Relaxed structures: Fd-3m ZnAl2O4(110) on F-43m GaN(110)

1 cell of ZnAl2O4(110) on 3 of GaN(110), with [1-10] along [1-1-2]; the film is strained by −3.4% and −3.4% in the plane and +2.5% along its normal. The learned potential PET-MAD placed the film on the substrate, for up to three pairs of terminations. DFT then relaxed up to 6 Å on each side of the interface, with the rest of the substrate held and the rest of the film rigid, and the same atoms of each slab alone.

The strained slab of Fd-3m ZnAl2O4(110) alone (28 Al, 56 O and 14 Zn atoms), relaxed in r2SCAN+rVV10:
98
Lattice="3.1795 4.4965 0 -6.359 4.4965 0 0 0 34.56" pbc="T T F"
O -2.661 2.945 6.857
O -0.398 0.406 7.112
Al -1.832 1.477 7.236
Zn -4.196 3.019 8.076
O 0.508 4.674 8.13
Zn -1.417 4.108 8.18
O -2.815 6.969 8.336
Al 2.189 3.632 8.375
Al 0.514 1.18 8.549
O -4.312 4.863 8.475
O -0.99 2.265 8.622
O 1.372 2.458 9.527
O 2.702 4.715 9.746
Al -3.421 5.857 9.696
O -1.951 4.758 9.945
Al -1.891 1.375 9.961
O -3.4 2.404 9.963
Zn 0.573 2.978 11.237
Al -1.118 5.849 11.247
O -2.725 6.782 11.249
O -1.246 2.411 11.337
Al -2.719 3.616 11.252
Zn -5.878 4.158 11.337
O -4.128 4.83 11.268
O 0.494 4.879 11.294
O -3.429 2.426 12.543
O -1.982 4.779 12.543
Al -1.91 1.355 12.731
Al -3.499 5.851 12.732
O -0.392 0.282 12.919
O 1.34 2.426 12.92
Al 0.474 1.353 14.192
O -1.146 2.303 14.193
Zn -4.231 3.002 14.192
Al 2.063 3.603 14.192
Zn -1.179 4.202 14.192
O 0.617 4.812 14.192
O -4.264 4.902 14.192
O -2.85 6.892 14.192
O -0.392 0.282 15.465
O 1.341 2.426 15.465
Al -1.91 1.354 15.654
Al -3.5 5.851 15.653
O -3.429 2.426 15.842
O -1.982 4.779 15.841
O -1.26 2.396 17.114
Zn 0.538 3.002 17.114
Al -2.706 3.603 17.114
O -4.152 4.812 17.114
O 0.505 4.902 17.114
Al -1.116 5.85 17.114
O -2.735 6.799 17.114
Zn -2.769 8.699 17.114
O -3.429 2.426 18.387
O -1.982 4.779 18.387
Al -1.91 1.355 18.575
Al -3.499 5.851 18.576
O -0.392 0.282 18.763
O 1.34 2.426 18.763
Al 0.474 1.353 20.036
O -1.146 2.303 20.036
Zn -4.231 3.002 20.036
Al 2.063 3.603 20.036
Zn -1.179 4.202 20.036
O 0.617 4.812 20.036
O -4.264 4.902 20.035
O -2.85 6.892 20.036
O -0.392 0.282 21.309
O 1.341 2.426 21.308
Al -1.91 1.354 21.497
Al -3.5 5.851 21.496
O -3.429 2.426 21.685
O -1.982 4.779 21.685
O -1.253 2.411 22.932
Zn -5.883 4.162 22.898
O 0.492 4.878 22.932
Zn 0.567 2.975 22.975
Al -2.728 3.602 22.967
O -4.133 4.825 22.956
Al -1.123 5.871 22.967
O -2.743 6.788 22.957
O -1.976 4.772 24.228
Al -1.925 1.364 24.323
O -3.407 2.413 24.261
O -0.429 0.305 24.477
Al -3.458 5.823 24.523
O 1.338 2.431 24.703
Al 0.517 1.184 25.758
O -1.028 2.317 25.833
Al 2.239 3.619 25.761
Zn -1.149 4.184 25.767
O 0.65 4.7 25.839
O -4.311 4.833 25.803
O -2.81 6.955 25.807
Zn -4.222 2.991 26.322
O -0.426 0.304 27.12
Al -1.894 1.346 27.085
O -3.159 2.259 27.697
